Relaxed structures from a DFT study of interstitial Si at the Si core of the basal 30° Shockley partial in SiC (P63mc)

They can include metastable forms and reference structures, such as a clean host or a free molecule. Learned potentials proposed many of the starting structures, and made any amorphous part.

The defect in the dipole's cell (C448Si449, charge -1, net moment 0.8 μB), relaxed in r2SCAN:
897
Lattice="19.1785 -20.1684 -0.681 18.2296 20.1684 0.7312 0 0 12.3107" pbc="T T T"
Si 11.866 0.266 0.043
Si 20.784 -2.196 0.125
C 15.387 -0.328 0.081
C 17.285 -17.95 0.207
Si 20.843 -17.332 0.203
C 20.88 -5.356 0.233
Si 19.09 -4.729 0.222
C 19.026 -2.832 0.152
C 24.378 -2.801 0.167
Si 15.479 -2.217 0.187
Si 26.109 -2.06 0.186
C 15.562 -15.425 0.297
C 20.893 -15.443 0.256
Si 19.12 -14.81 0.268
C 19.144 -12.913 0.298
C 24.503 -12.934 0.318
Si 15.59 -12.284 0.331
Si 20.927 -12.295 0.296
C 15.592 -10.399 0.326
C 20.929 -10.402 0.302
Si 17.368 -9.771 0.302
Si 22.71 -9.773 0.321
C 17.356 -7.878 0.279
C 22.695 -7.87 0.311
Si 15.578 -7.26 0.295
Si 20.909 -7.249 0.277
C 15.554 -5.374 0.266
Si 13.776 -4.754 0.308
Si 24.462 -4.711 0.264
C 13.733 -2.862 0.272
Si 10.248 -2.317 0.335
C 13.811 -12.894 0.371
C 10.258 -10.387 0.428
C 26.287 -10.419 0.387
Si 12.038 -9.771 0.377
C 12.032 -7.89 0.355
Si 10.253 -7.284 0.417
Si 26.266 -7.273 0.41
C 10.249 -5.412 0.42
C 26.249 -5.389 0.393
Si 28.073 -9.786 0.457
C 28.068 -7.878 0.486
Si 8.48 -4.783 0.496
C 8.488 -2.906 0.536
C 31.699 -5.357 0.619
Si 29.925 -4.715 0.57
Si 8.668 0.248 0.592
C 3.23 -2.845 0.675
C 30.062 -2.81 0.719
Si 5.005 -2.22 0.655
Si 31.848 -2.185 0.765
C 5.082 -0.328 0.752
Si 3.335 0.314 0.783
C 31.926 -0.285 0.877
Si 35.449 0.33 0.862
C 3.433 2.202 0.878
Si 7.053 2.784 0.939
Si 30.198 0.386 0.958
C 8.851 2.113 0.989
C 30.226 2.272 1.049
Si 33.757 2.856 0.98
C 7.093 4.681 0.998
Si 5.305 5.331 0.968
Si 7.113 7.848 1.044
Si 28.493 2.979 1.147
Si 10.698 5.293 1.124
Si 32.028 5.385 1.08
C 10.693 7.207 1.129
C 28.496 4.834 1.165
Si 26.715 5.426 1.237
C 26.711 7.303 1.23
Si 12.475 7.848 1.212
Si 28.492 7.908 1.173
C 12.471 9.745 1.226
Si 24.928 10.402 1.227
C 24.931 12.282 1.223
C 24.99 2.276 1.309
C 12.498 4.683 1.258
C 23.179 4.763 1.315
Si 16.075 5.352 1.326
Si 21.402 5.379 1.337
C 16.053 7.247 1.286
C 21.384 7.269 1.308
Si 17.828 7.878 1.305
Si 23.155 7.9 1.282
C 17.821 9.766 1.296
C 23.151 9.778 1.266
Si 14.254 10.387 1.268
Si 19.6 10.401 1.295
C 14.265 12.286 1.293
C 19.61 12.292 1.304
Si 12.486 12.915 1.26
Si 17.836 12.915 1.316
Si 23.162 12.91 1.272
C 23.18 14.791 1.304
Si 21.417 15.432 1.344
Si 25.058 0.386 1.42
C 14.338 2.191 1.417
C 19.697 2.221 1.417
Si 12.521 2.786 1.351
Si 17.911 2.841 1.419
Si 23.216 2.879 1.361
C 17.863 4.729 1.354
C 17.868 14.803 1.353
Si 16.101 15.439 1.36
C 16.177 17.334 1.442
Si 17.954 17.967 1.442
C 23.33 -0.288 1.503
Si 19.79 0.327 1.521
C 18.026 19.861 1.512
C 18.045 -0.318 1.564
Si 14.444 0.301 1.594
C 19.942 -17.957 1.73
C 16.376 -2.845 1.726
C 21.7 -2.822 1.681
Si 18.127 -2.208 1.676
Si 23.467 -2.178 1.673
C 12.658 -0.351 1.69
Si 18.179 -17.324 1.752
C 18.223 -15.435 1.803
Si 16.456 -14.801 1.834
Si 21.796 -14.82 1.803
C 21.82 -12.921 1.834
Si 18.256 -12.29 1.84
C 18.258 -10.401 1.84
Si 20.035 -9.772 1.836
C 14.691 -7.878 1.844
C 20.021 -7.875 1.817
Si 18.24 -7.254 1.811
C 18.212 -5.365 1.772
C 23.565 -5.343 1.804
Si 16.43 -4.738 1.787
Si 21.766 -4.721 1.763
C 27.208 -2.726 1.763
Si 12.822 -2.232 1.804
C 16.476 -12.908 1.862
Si 12.929 -12.27 1.918
Si 23.606 -12.305 1.854
C 12.928 -10.392 1.908
C 23.604 -10.41 1.867
Si 14.703 -9.769 1.867
Si 25.387 -9.785 1.92
C 25.371 -7.885 1.93
Si 12.911 -7.264 1.881
Si 23.587 -7.244 1.854
C 12.89 -5.378 1.864
Si 11.111 -4.757 1.942
Si 27.185 -4.67 1.888
C 11.063 -2.831 1.949
Si 9.366 -9.772 1.975
C 9.363 -7.897 1.961
Si 7.591 -7.274 2.022
Si 28.965 -7.229 2.042
C 7.601 -5.4 2.046
C 28.978 -5.316 2.066
Si 5.843 -4.749 2.108
Si 7.668 -2.258 2.118
Si 32.6 -4.722 2.19
C 5.882 -2.857 2.167
Si 2.364 -2.206 2.228
Si 29.076 -2.15 2.185
C 7.831 -0.368 2.195
C 32.684 -2.826 2.295
Si 34.472 -2.196 2.307
C 2.434 -0.314 2.302
Si 0.684 0.323 2.33
Si 6.03 0.288 2.279
Si 27.641 0.551 2.344
C 34.549 -0.3 2.392
Si 32.794 0.342 2.437
C 6.131 2.173 2.446
Si 4.349 2.818 2.434
C 29.289 -0.279 2.477
C 32.861 2.23 2.516
C 4.399 4.71 2.492
Si 9.781 2.726 2.618
Si 31.111 2.879 2.587
C 9.794 4.643 2.627
C 31.135 4.765 2.625
Si 8.002 5.303 2.562
C 8.012 7.213 2.588
C 27.62 2.372 2.704
Si 29.378 5.423 2.698
C 29.381 7.301 2.705
Si 9.795 7.843 2.658
C 9.79 9.748 2.686
Si 25.852 2.932 2.815
C 25.83 4.802 2.793
Si 13.394 5.329 2.8
Si 24.056 5.404 2.839
C 13.377 7.229 2.766
C 24.045 7.287 2.819
Si 15.155 7.867 2.814
Si 20.494 7.888 2.845
Si 25.821 7.908 2.775
C 15.147 9.759 2.814
C 20.488 9.773 2.832
C 25.817 9.781 2.758
Si 11.571 10.39 2.752
Si 16.929 10.396 2.834
Si 22.264 10.405 2.81
C 11.572 12.299 2.782
C 22.272 12.291 2.813
Si 15.161 12.916 2.843
Si 20.501 12.916 2.844
C 11.607 2.136 2.893
C 22.346 2.238 2.915
Si 15.234 2.826 2.945
Si 20.568 2.854 2.941
C 15.19 4.715 2.865
C 20.524 4.741 2.887
Si 18.742 5.365 2.886
C 18.721 7.258 2.851
C 16.939 12.291 2.851
C 15.194 14.807 2.882
C 20.526 14.801 2.878
Si 18.761 15.437 2.902
C 26.043 -0.243 2.956
Si 22.427 0.343 3.023
C 17.031 2.209 2.967
C 18.817 17.329 2.968
C 15.394 -0.332 3.124
C 20.681 -0.307 3.074
Si 17.137 0.314 3.078
C 19.022 -2.833 3.225
C 24.427 -2.789 3.227
Si 20.78 -2.198 3.192
Si 26.224 -2.12 3.232
C 17.284 -17.951 3.283
Si 20.845 -17.332 3.279
C 20.894 -15.443 3.333
Si 19.121 -14.809 3.345
C 15.555 -5.375 3.341
C 20.876 -5.358 3.305
Si 19.088 -4.73 3.297
Si 24.465 -4.698 3.336
C 13.733 -2.866 3.329
Si 15.478 -2.22 3.252
Si 11.788 0.256 3.292
C 15.562 -15.425 3.373
C 13.812 -12.894 3.447
C 19.144 -12.913 3.375
C 24.502 -12.931 3.395
Si 15.591 -12.284 3.407
Si 20.927 -12.295 3.373
C 15.592 -10.399 3.401
C 20.927 -10.403 3.378
Si 17.368 -9.772 3.379
Si 22.708 -9.775 3.397
C 12.032 -7.889 3.432
C 17.356 -7.879 3.355
C 22.69 -7.874 3.384
Si 15.578 -7.26 3.372
Si 20.906 -7.25 3.352
C 26.27 -5.307 3.42
Si 13.776 -4.756 3.381
C 10.258 -10.385 3.506
C 26.291 -10.422 3.462
Si 12.038 -9.77 3.453
Si 28.07 -9.773 3.533
Si 10.253 -7.285 3.485
Si 26.274 -7.226 3.464
C 10.247 -5.415 3.491
C 28.063 -7.857 3.562
Si 8.477 -4.79 3.585
C 8.475 -2.917 3.647
Si 10.227 -2.315 3.596
C 31.674 -5.345 3.698
Si 29.891 -4.692 3.654
C 3.234 -2.845 3.747
Si 5.009 -2.22 3.724
C 29.936 -2.794 3.756
Si 31.762 -2.179 3.819
C 5.092 -0.327 3.795
Si 3.34 0.314 3.841
Si 8.595 0.263 3.841
Si 35.444 0.329 3.937
C 31.875 -0.285 3.961
Si 30.115 0.361 4.031
C 3.436 2.201 3.953
Si 7.038 2.8 4.024
Si 5.302 5.336 4.046
C 8.816 2.137 4.085
C 30.212 2.25 4.122
Si 33.756 2.855 4.055
C 7.086 4.691 4.078
Si 7.115 7.847 4.121
C 10.218 -0.507 4.158
Si 28.479 2.93 4.232
C 28.489 4.807 4.246
Si 10.7 5.295 4.198
Si 32.03 5.386 4.155
C 10.694 7.209 4.205
C 12.504 4.688 4.33
Si 26.718 5.424 4.313
C 26.713 7.302 4.307
Si 12.474 7.853 4.288
Si 28.491 7.912 4.251
C 12.466 9.755 4.301
C 23.152 9.779 4.343
Si 14.25 10.393 4.346
Si 24.929 10.403 4.304
C 24.932 12.283 4.3
Si 12.472 12.927 4.339
Si 23.163 12.911 4.347
C 24.99 2.275 4.37
Si 12.535 2.797 4.422
Si 23.216 2.876 4.431
C 17.861 4.728 4.432
C 23.179 4.762 4.391
Si 16.073 5.351 4.404
Si 21.402 5.379 4.414
C 16.052 7.247 4.364
C 21.384 7.269 4.385
Si 17.827 7.879 4.383
Si 23.155 7.901 4.359
C 17.82 9.767 4.374
Si 19.599 10.402 4.373
C 14.255 12.294 4.37
C 19.608 12.293 4.382
Si 17.833 12.917 4.395
C 17.862 14.805 4.431
C 23.181 14.792 4.377
Si 16.092 15.441 4.438
Si 21.419 15.432 4.419
Si 25.096 0.384 4.46
C 14.354 2.193 4.489
C 19.693 2.22 4.494
Si 17.907 2.839 4.497
C 16.158 17.334 4.513
Si 17.944 17.967 4.517
C 18.025 -0.317 4.643
C 23.341 -0.284 4.555
Si 19.777 0.325 4.596
C 18.022 19.861 4.59
C 21.69 -2.822 4.738
Si 23.453 -2.178 4.711
C 12.844 -0.366 4.747
Si 14.53 0.3 4.657
C 19.945 -17.958 4.806
Si 18.18 -17.325 4.828
C 18.209 -5.365 4.849
Si 21.763 -4.722 4.831
C 16.365 -2.842 4.803
Si 18.119 -2.207 4.75
C 18.224 -15.435 4.88
Si 16.456 -14.801 4.91
Si 21.793 -14.816 4.882
C 16.475 -12.907 4.939
C 21.818 -12.918 4.911
Si 18.255 -12.29 4.918
Si 23.606 -12.305 4.932
C 18.257 -10.401 4.918
C 23.603 -10.41 4.944
Si 14.707 -9.774 4.945
Si 20.035 -9.772 4.914
C 14.703 -7.891 4.922
C 20.02 -7.875 4.894
Si 18.238 -7.254 4.888
Si 23.585 -7.246 4.92
C 12.924 -5.417 4.942
C 23.557 -5.35 4.865
Si 16.425 -4.737 4.865
C 27.169 -2.728 4.853
Si 12.867 -2.26 4.878
Si 12.929 -12.269 4.994
C 12.929 -10.391 4.985
Si 25.387 -9.782 4.983
C 9.366 -7.889 5.04
C 25.37 -7.882 4.977
Si 12.928 -7.284 4.959
Si 11.151 -4.836 5.017
Si 27.165 -4.671 4.977
C 11.164 -3.008 5.019
Si 9.367 -9.768 5.053
Si 7.59 -7.276 5.101
Si 28.958 -7.219 5.126
C 7.593 -5.405 5.126
C 28.964 -5.308 5.153
Si 5.833 -4.755 5.187
C 5.85 -2.87 5.247
Si 7.605 -2.25 5.2
Si 32.581 -4.717 5.266
C 32.642 -2.821 5.348
Si 2.371 -2.206 5.303
Si 29.004 -2.136 5.291
C 7.619 -0.359 5.296
Si 34.449 -2.194 5.372
C 2.452 -0.313 5.377
Si 0.691 0.323 5.405
Si 5.934 0.304 5.371
C 29.174 -0.25 5.546
C 34.544 -0.3 5.461
Si 32.793 0.342 5.495
C 6.106 2.187 5.527
Si 4.338 2.83 5.513
C 32.859 2.231 5.587
Si 31.109 2.881 5.647
C 4.392 4.717 5.57
Si 8.005 5.304 5.638
Si 9.8 2.739 5.686
C 9.8 4.65 5.704
C 31.135 4.767 5.695
C 8.013 7.213 5.666
Si 9.794 7.845 5.734
C 27.588 2.374 5.781
Si 29.378 5.425 5.764
C 13.375 7.23 5.843
C 29.381 7.302 5.779
C 9.788 9.752 5.761
C 25.818 9.783 5.836
Si 11.568 10.396 5.83
C 10.245 -0.516 5.897
Si 25.835 2.945 5.879
C 15.188 4.715 5.946
C 25.823 4.811 5.867
Si 13.391 5.327 5.881
Si 24.051 5.408 5.915
C 18.721 7.258 5.927
C 24.043 7.291 5.896
Si 15.153 7.868 5.891
Si 20.494 7.889 5.922
Si 25.821 7.909 5.852
C 15.145 9.762 5.89
C 20.488 9.773 5.909
Si 16.926 10.397 5.911
Si 22.265 10.405 5.888
C 11.566 12.306 5.862
C 16.934 12.293 5.928
C 22.273 12.293 5.89
Si 15.153 12.92 5.92
Si 20.501 12.917 5.921
C 25.92 -0.257 6.005
C 11.638 2.154 5.952
C 17.029 2.209 6.05
C 22.346 2.238 5.989
Si 15.23 2.825 6.026
Si 20.568 2.854 6.017
C 20.524 4.741 5.964
Si 18.742 5.365 5.963
C 15.181 14.812 5.959
C 20.527 14.802 5.955
Si 18.762 15.438 5.977
C 18.82 17.331 6.038
C 20.681 -0.309 6.142
Si 22.427 0.343 6.079
Si 27.588 0.549 6.144
Si 26.095 -2.132 6.242
C 15.387 -0.328 6.236
Si 11.867 0.266 6.199
Si 17.134 0.314 6.177
C 19.021 -2.834 6.297
C 24.339 -2.81 6.266
Si 15.479 -2.217 6.343
Si 20.776 -2.199 6.257
C 17.282 -17.95 6.358
Si 20.843 -17.332 6.358
C 15.561 -15.425 6.448
C 20.893 -15.443 6.411
Si 19.12 -14.809 6.423
C 17.357 -7.878 6.435
Si 20.909 -7.25 6.428
C 15.555 -5.374 6.422
C 20.879 -5.358 6.381
Si 19.089 -4.73 6.373
Si 24.448 -4.716 6.4
C 13.734 -2.862 6.428
C 13.811 -12.894 6.523
C 19.144 -12.913 6.453
C 24.503 -12.934 6.473
Si 15.59 -12.284 6.486
Si 20.927 -12.295 6.451
C 15.592 -10.399 6.482
C 20.928 -10.402 6.456
C 26.287 -10.419 6.535
Si 12.038 -9.771 6.532
Si 17.368 -9.771 6.457
Si 22.709 -9.774 6.474
C 12.032 -7.89 6.51
C 22.694 -7.871 6.46
Si 15.578 -7.26 6.451
Si 26.261 -7.257 6.52
C 26.234 -5.382 6.462
Si 13.776 -4.754 6.464
Si 10.249 -2.317 6.491
C 10.258 -10.387 6.583
Si 28.069 -9.775 6.61
C 28.058 -7.865 6.638
Si 10.253 -7.284 6.572
C 10.249 -5.412 6.576
Si 8.48 -4.784 6.652
Si 29.871 -4.677 6.747
C 8.488 -2.906 6.692
Si 8.668 0.248 6.747
C 31.664 -5.334 6.781
C 3.232 -2.845 6.829
Si 5.006 -2.22 6.81
C 29.913 -2.771 6.868
Si 31.77 -2.177 6.895
C 5.082 -0.328 6.907
Si 3.335 0.315 6.938
C 31.903 -0.282 7.022
Si 35.442 0.33 7.008
C 3.433 2.202 7.034
Si 30.174 0.384 7.086
C 8.851 2.114 7.144
Si 7.053 2.785 7.094
Si 33.754 2.856 7.127
Si 5.305 5.332 7.123
C 30.215 2.273 7.184
C 7.093 4.681 7.154
Si 32.028 5.385 7.229
Si 7.114 7.849 7.197
Si 28.485 2.979 7.297
C 28.493 4.834 7.319
Si 10.698 5.295 7.279
C 10.693 7.209 7.282
Si 28.491 7.909 7.328
C 24.977 2.296 7.439
C 12.498 4.683 7.413
Si 26.713 5.427 7.39
C 16.053 7.248 7.44
C 26.711 7.303 7.385
Si 12.472 7.855 7.365
Si 23.154 7.901 7.438
C 12.465 9.757 7.377
C 23.151 9.779 7.421
Si 14.248 10.395 7.423
Si 19.599 10.402 7.449
Si 24.928 10.402 7.383
C 14.251 12.297 7.448
C 24.931 12.282 7.379
Si 12.467 12.935 7.42
Si 23.162 12.91 7.427
Si 25.016 0.42 7.516
Si 12.521 2.786 7.506
Si 23.206 2.887 7.508
C 17.863 4.729 7.51
C 23.174 4.768 7.469
Si 16.075 5.352 7.481
Si 21.399 5.382 7.492
C 21.382 7.271 7.463
Si 17.828 7.879 7.46
C 17.82 9.767 7.45
C 19.608 12.293 7.458
Si 17.833 12.917 7.47
C 17.863 14.805 7.505
C 23.18 14.791 7.459
Si 16.094 15.442 7.51
Si 21.418 15.432 7.499
C 23.304 -0.289 7.641
C 14.338 2.191 7.573
C 19.699 2.22 7.572
Si 17.911 2.841 7.574
C 16.162 17.336 7.571
Si 17.945 17.968 7.584
C 18.046 -0.319 7.719
Si 19.79 0.324 7.674
C 18.021 19.862 7.661
C 26.741 -2.925 7.795
C 21.664 -2.827 7.819
Si 18.13 -2.209 7.83
Si 23.406 -2.185 7.769
C 12.659 -0.351 7.846
Si 14.446 0.3 7.75
C 19.941 -17.957 7.883
Si 18.177 -17.324 7.905
C 18.215 -5.364 7.927
Si 16.432 -4.738 7.942
Si 21.759 -4.726 7.913
C 16.379 -2.845 7.881
C 18.222 -15.435 7.957
Si 16.455 -14.801 7.987
Si 21.795 -14.82 7.958
C 16.475 -12.908 8.017
C 21.819 -12.922 7.989
Si 18.256 -12.29 7.995
Si 23.605 -12.306 8.009
C 18.258 -10.4 7.995
C 23.601 -10.412 8.021
Si 14.703 -9.769 8.023
Si 20.036 -9.771 7.992
C 14.692 -7.878 8
C 20.024 -7.873 7.973
Si 12.911 -7.264 8.037
Si 18.242 -7.253 7.966
Si 23.586 -7.247 8.001
C 12.891 -5.378 8.02
C 23.56 -5.345 7.952
Si 27.076 -4.723 8.033
Si 12.823 -2.232 7.96
Si 12.929 -12.27 8.073
C 12.928 -10.393 8.063
Si 9.366 -9.772 8.13
Si 25.384 -9.788 8.061
C 9.363 -7.897 8.117
C 25.367 -7.892 8.054
Si 11.111 -4.757 8.098
C 11.064 -2.831 8.105
Si 7.591 -7.275 8.178
Si 28.951 -7.215 8.2
C 7.6 -5.4 8.201
C 28.934 -5.297 8.229
Si 5.842 -4.749 8.264
Si 32.6 -4.716 8.339
C 5.882 -2.857 8.323
Si 7.668 -2.258 8.274
C 32.697 -2.816 8.408
Si 2.361 -2.206 8.379
Si 34.479 -2.194 8.436
C 7.83 -0.368 8.351
Si 6.03 0.288 8.434
Si 29.306 -2.058 8.55
C 2.432 -0.314 8.455
C 34.552 -0.298 8.538
Si 0.682 0.323 8.482
Si 27.651 0.542 8.496
Si 32.799 0.349 8.58
C 6.13 2.173 8.601
Si 4.348 2.818 8.589
C 4.398 4.71 8.647
C 29.352 -0.199 8.663
C 32.861 2.235 8.663
Si 31.111 2.886 8.726
Si 8.002 5.304 8.717
C 8.011 7.214 8.743
Si 9.781 2.726 8.773
C 9.794 4.643 8.782
C 31.135 4.769 8.773
Si 29.377 5.425 8.85
Si 9.794 7.843 8.811
C 9.788 9.747 8.837
C 27.619 2.367 8.858
C 25.828 4.799 8.946
C 13.377 7.23 8.917
C 29.38 7.302 8.86
Si 25.82 7.907 8.931
C 25.817 9.78 8.914
Si 11.567 10.395 8.908
C 11.564 12.307 8.941
C 27.65 -2.599 8.972
C 25.964 -0.147 9.044
C 11.607 2.136 9.048
Si 25.85 2.927 8.963
C 15.19 4.715 9.02
C 20.524 4.741 9.043
Si 13.394 5.329 8.954
Si 18.742 5.364 9.042
Si 24.054 5.403 8.993
C 18.721 7.258 9.005
C 24.044 7.287 8.974
Si 15.155 7.867 8.967
Si 20.493 7.889 9.001
C 15.147 9.76 8.965
C 20.488 9.773 8.986
Si 16.928 10.396 8.988
Si 22.264 10.405 8.965
C 16.939 12.291 9.004
C 22.272 12.291 8.968
Si 15.16 12.918 8.996
Si 20.5 12.916 8.998
C 15.194 14.808 9.033
C 20.525 14.801 9.032
Si 25.88 -1.966 9.08
C 17.033 2.209 9.123
C 22.349 2.239 9.07
Si 15.235 2.826 9.1
Si 20.569 2.853 9.097
Si 18.76 15.437 9.053
C 18.813 17.33 9.113
C 20.681 -0.308 9.232
Si 17.14 0.313 9.235
Si 22.424 0.343 9.177
C 15.396 -0.332 9.28
C 17.283 -17.95 9.437
Si 20.844 -17.333 9.434
C 19.024 -2.833 9.384
C 24.283 -2.8 9.393
Si 15.481 -2.221 9.408
Si 20.78 -2.197 9.353
Si 11.788 0.256 9.447
C 15.561 -15.425 9.527
C 20.893 -15.443 9.488
Si 19.119 -14.81 9.5
C 19.144 -12.913 9.53
Si 20.927 -12.295 9.528
C 20.929 -10.401 9.534
Si 17.369 -9.771 9.534
C 17.358 -7.878 9.511
C 22.697 -7.87 9.542
Si 15.579 -7.26 9.528
Si 20.91 -7.248 9.51
C 15.556 -5.375 9.497
C 20.881 -5.355 9.465
Si 13.778 -4.756 9.536
Si 19.09 -4.729 9.455
Si 24.449 -4.718 9.494
C 13.735 -2.866 9.485
C 13.812 -12.894 9.602
C 24.501 -12.931 9.551
Si 15.591 -12.284 9.562
C 15.593 -10.399 9.556
C 26.285 -10.419 9.616
Si 12.038 -9.771 9.608
Si 22.71 -9.774 9.553
C 12.032 -7.89 9.587
Si 10.253 -7.285 9.64
Si 26.256 -7.279 9.607
C 10.247 -5.415 9.646
C 26.226 -5.403 9.573
C 10.258 -10.386 9.661
Si 28.071 -9.784 9.685
C 28.062 -7.877 9.716
Si 8.477 -4.79 9.74
Si 29.92 -4.689 9.812
C 8.475 -2.917 9.802
Si 10.227 -2.315 9.752
C 31.697 -5.356 9.852
C 3.23 -2.845 9.901
Si 5.006 -2.22 9.879
C 5.09 -0.327 9.95
C 30.204 -2.788 9.983
Si 31.919 -2.171 10
Si 3.338 0.314 9.995
Si 8.594 0.263 9.996
C 31.928 -0.27 10.126
Si 35.449 0.33 10.089
C 3.435 2.201 10.108
Si 30.182 0.42 10.199
C 8.815 2.138 10.24
Si 7.038 2.801 10.179
Si 33.755 2.857 10.207
C 7.085 4.691 10.233
Si 5.302 5.336 10.202
C 10.218 -0.507 10.313
C 30.233 2.288 10.279
Si 32.029 5.385 10.308
Si 7.112 7.848 10.276
Si 28.484 2.934 10.383
C 28.49 4.809 10.399
Si 10.7 5.294 10.353
C 10.694 7.207 10.358
Si 12.475 7.849 10.44
Si 28.491 7.91 10.406
C 24.993 2.281 10.532
C 12.504 4.688 10.484
C 23.179 4.762 10.547
Si 26.716 5.42 10.469
C 16.052 7.246 10.518
C 21.384 7.269 10.541
C 26.712 7.299 10.463
Si 17.828 7.878 10.538
Si 23.155 7.9 10.515
C 12.47 9.746 10.45
C 17.821 9.766 10.528
C 23.152 9.779 10.499
Si 14.253 10.388 10.499
Si 19.599 10.401 10.527
Si 24.929 10.402 10.46
C 14.264 12.287 10.523
C 19.61 12.292 10.537
C 24.932 12.283 10.455
Si 12.484 12.919 10.494
Si 17.835 12.916 10.548
Si 23.162 12.911 10.502
C 23.18 14.792 10.532
Si 25.081 0.4 10.628
C 14.355 2.193 10.644
Si 12.535 2.796 10.577
Si 23.217 2.878 10.59
C 17.862 4.728 10.588
Si 16.073 5.35 10.559
Si 21.402 5.379 10.57
C 17.867 14.804 10.584
Si 16.099 15.44 10.588
Si 21.417 15.432 10.574
C 23.338 -0.278 10.723
C 19.697 2.22 10.652
Si 17.909 2.839 10.653
C 16.166 17.336 10.656
Si 17.948 17.967 10.665
C 18.025 19.861 10.742
Si 27.371 -2.802 10.805
C 18.029 -0.317 10.801
Si 14.531 0.299 10.812
Si 19.783 0.324 10.757
C 21.682 -2.82 10.918
Si 18.124 -2.207 10.911
Si 23.433 -2.165 10.913
C 12.844 -0.366 10.902
C 19.944 -17.959 10.962
Si 18.179 -17.326 10.984
C 18.223 -15.436 11.035
Si 21.793 -14.816 11.037
Si 18.24 -7.253 11.044
C 18.211 -5.363 11.006
C 23.56 -5.341 11.04
Si 16.427 -4.736 11.021
Si 21.762 -4.719 10.999
C 16.369 -2.841 10.961
Si 12.868 -2.26 11.033
Si 16.455 -14.802 11.067
C 16.475 -12.907 11.095
C 21.818 -12.919 11.067
Si 18.255 -12.29 11.073
Si 23.605 -12.305 11.087
C 12.929 -10.392 11.141
C 18.258 -10.4 11.073
C 23.603 -10.41 11.101
Si 14.708 -9.775 11.1
Si 20.036 -9.771 11.07
Si 25.386 -9.785 11.148
C 14.703 -7.891 11.077
C 20.023 -7.873 11.051
Si 12.928 -7.284 11.114
Si 23.588 -7.245 11.086
C 12.924 -5.417 11.097
Si 12.929 -12.27 11.15
Si 9.367 -9.768 11.209
C 9.366 -7.889 11.195
C 25.372 -7.883 11.154
Si 27.195 -4.95 11.163
Si 11.151 -4.836 11.172
C 11.164 -3.008 11.174
Si 7.59 -7.276 11.257
Si 28.998 -7.28 11.276
C 7.592 -5.405 11.282
C 29.034 -5.406 11.307
Si 5.832 -4.755 11.342
Si 32.614 -4.723 11.419
C 5.848 -2.87 11.402
Si 7.604 -2.25 11.355
C 32.738 -2.827 11.535
Si 2.369 -2.207 11.458
Si 34.502 -2.196 11.543
Si 29.356 -2.056 11.507
C 7.618 -0.359 11.451
C 2.451 -0.313 11.533
Si 5.933 0.304 11.526
C 34.567 -0.299 11.623
Si 0.691 0.322 11.561
C 29.267 -0.19 11.723
Si 32.821 0.35 11.663
C 6.106 2.187 11.682
C 32.869 2.236 11.749
Si 4.338 2.829 11.669
C 4.392 4.717 11.725
Si 9.8 2.739 11.841
Si 31.119 2.89 11.814
Si 8.004 5.304 11.794
C 8.011 7.214 11.821
C 27.604 2.375 11.936
C 9.799 4.65 11.859
C 31.138 4.771 11.857
Si 29.379 5.426 11.92
C 29.381 7.302 11.934
Si 9.795 7.84 11.889
C 9.792 9.744 11.917
Si 25.844 2.935 12.047
C 25.826 4.803 12.027
Si 13.392 5.325 12.035
C 13.376 7.227 11.997
Si 15.154 7.865 12.046
Si 25.821 7.908 12.007
C 15.147 9.757 12.044
C 25.818 9.782 11.991
Si 11.582 10.373 11.985
Si 22.265 10.405 12.043
C 11.597 12.267 12.017
C 22.273 12.292 12.046
C 10.245 -0.516 12.052
C 11.638 2.154 12.107
C 15.188 4.714 12.101
C 20.525 4.741 12.12
Si 18.743 5.364 12.119
Si 24.053 5.405 12.072
C 18.721 7.258 12.083
C 24.044 7.288 12.051
Si 20.494 7.888 12.078
C 20.488 9.772 12.064
Si 16.929 10.394 12.066
C 16.942 12.288 12.082
Si 15.164 12.913 12.074
Si 20.501 12.917 12.076
C 15.203 14.802 12.113
C 20.528 14.802 12.11
Si 18.762 15.438 12.133
C 25.932 -0.219 12.176
C 17.03 2.209 12.205
C 22.353 2.24 12.151
Si 15.231 2.825 12.181
Si 20.571 2.854 12.175
C 18.817 17.331 12.195
C 20.69 -0.306 12.308
Si 17.134 0.315 12.333
Si 22.438 0.347 12.254
Si 27.619 0.554 12.299
